Relaxed structures: AlAs/In0.5625Al0.4375As on AlAs0.9375Sb0.0625(001)

Each layer is strained to the substrate's lattice, and an alloy is one quasirandom cell.

Bulk In0.5625Al0.4375As, strained in its (001) plane (7 Al, 16 As and 9 In atoms), relaxed in r2SCAN+rVV10:
32
Lattice="8.0568 0 0 0 8.0568 0 0 0 12.1974" pbc="T T T"
Al 4.064 4.061 0.813
In 8.023 4.062 0.82
In 4.064 8.019 0.814
In 8.018 8.014 0.819
As 2.113 4.143 2.266
As 5.943 4.03 2.379
As 2.012 7.951 2.404
As 6.041 0.001 2.516
In 2.027 2.064 3.839
Al 6.029 2.061 3.84
Al 2.027 5.995 3.835
Al 6.029 5.998 3.837
As 4.028 5.94 5.246
As 8.055 5.928 5.225
As 7.947 2.119 5.337
As 4.139 2.112 5.358
Al 4.06 4.063 6.806
Al 8.024 4.061 6.805
In 4.064 8.021 6.803
In 8.016 8.02 6.804
As 2.016 4.034 8.151
As 6.039 4.144 8.268
As 2.022 0.005 8.36
As 6.028 7.954 8.478
In 2.042 2.081 9.883
In 6.02 2.075 9.882
In 2.039 5.985 9.885
Al 6.022 5.989 9.884
As 7.951 6.027 11.342
As 4.141 5.927 11.439
As 0.004 2.019 11.46
As 4.031 2.121 11.557

A superlattice of the two layers (35 Al, 48 As and 13 In atoms), relaxed in r2SCAN:
96
Lattice="8.0568 0 0 0 8.0568 0 0 0 35.2013" pbc="T T T"
Al 8.043 8.04 0.632
Al 4.041 4.045 0.675
Al 8.043 4.044 0.661
Al 4.04 8.041 0.672
As 2.01 4.03 2.062
As 6.046 4.045 2.092
As 6.052 8.039 2.08
As 2.004 8.055 2.05
Al 2.01 2.011 3.469
Al 6.046 2.012 3.476
Al 2.01 6.044 3.474
Al 6.046 6.044 3.507
As 0.002 2.013 4.888
As 4.026 2.012 4.883
As 0.008 6.043 4.9
As 4.02 6.044 4.895
Al 0.003 0.002 6.302
Al 4.026 0.002 6.302
Al 0.003 4.025 6.302
Al 4.026 4.025 6.301
As 2.013 0.001 7.713
As 6.043 0 7.709
As 2.012 4.027 7.715
As 6.045 4.027 7.712
Al 2.011 2.012 9.123
Al 6.046 2.012 9.122
Al 2.011 6.044 9.123
Al 6.046 6.044 9.123
As 0.002 2.006 10.54
As 4.027 2.013 10.522
As 0.001 6.049 10.544
As 4.028 6.042 10.526
Al 4.027 0.002 11.932
Al 0.003 4.025 11.942
Al 4.026 4.025 11.931
Al 0.003 0.002 11.971
As 6.038 4.02 13.337
As 2.038 0.002 13.372
As 6.021 0.007 13.36
As 2.02 4.026 13.35
Al 6.023 6.033 14.742
Al 2.038 2.023 14.78
Al 6.021 2.023 14.773
Al 2.038 6.033 14.772
As 8.055 1.998 16.123
As 8.043 6.055 16.094
As 4.033 2.099 16.223
As 4.048 5.956 16.193
Al 4.048 4.042 17.718
In 8.035 4.039 17.718
In 4.049 8.043 17.766
In 8.032 8.041 17.765
As 2.111 4.12 19.192
As 5.944 4.026 19.274
As 6.042 0.006 19.445
As 2.011 7.969 19.364
In 2.027 2.071 20.801
Al 6.029 2.069 20.765
Al 2.026 5.986 20.756
Al 6.029 5.991 20.751
As 8.053 5.924 22.149
As 4.031 5.935 22.168
As 4.15 2.114 22.299
As 7.937 2.121 22.278
Al 4.062 4.066 23.741
Al 8.022 4.064 23.74
In 4.065 8.015 23.737
In 8.013 8.015 23.74
As 2.016 4.038 25.084
As 6.039 4.148 25.203
As 2.021 0.006 25.302
As 6.027 7.954 25.422
In 2.042 2.09 26.825
In 6.023 2.083 26.823
In 2.039 5.983 26.83
Al 6.024 5.985 26.825
As 7.948 6.007 28.288
As 0.003 2.034 28.41
As 4.144 5.912 28.381
As 4.033 2.137 28.503
In 4.066 8.018 29.929
In 8.013 8.01 29.94
Al 4.068 4.065 29.983
In 8.017 4.063 29.997
As 2.116 4.154 31.443
As 2.014 7.937 31.506
As 6.036 -0.001 31.635
As 5.938 4.033 31.574
In 2.032 2.033 32.953
Al 6.023 2.029 33
Al 2.032 6.028 32.995
Al 6.024 6.031 33.005
As 0.002 6.025 34.401
As 4.026 6.043 34.44
As 4.115 2.015 34.515
As 7.97 2.029 34.475
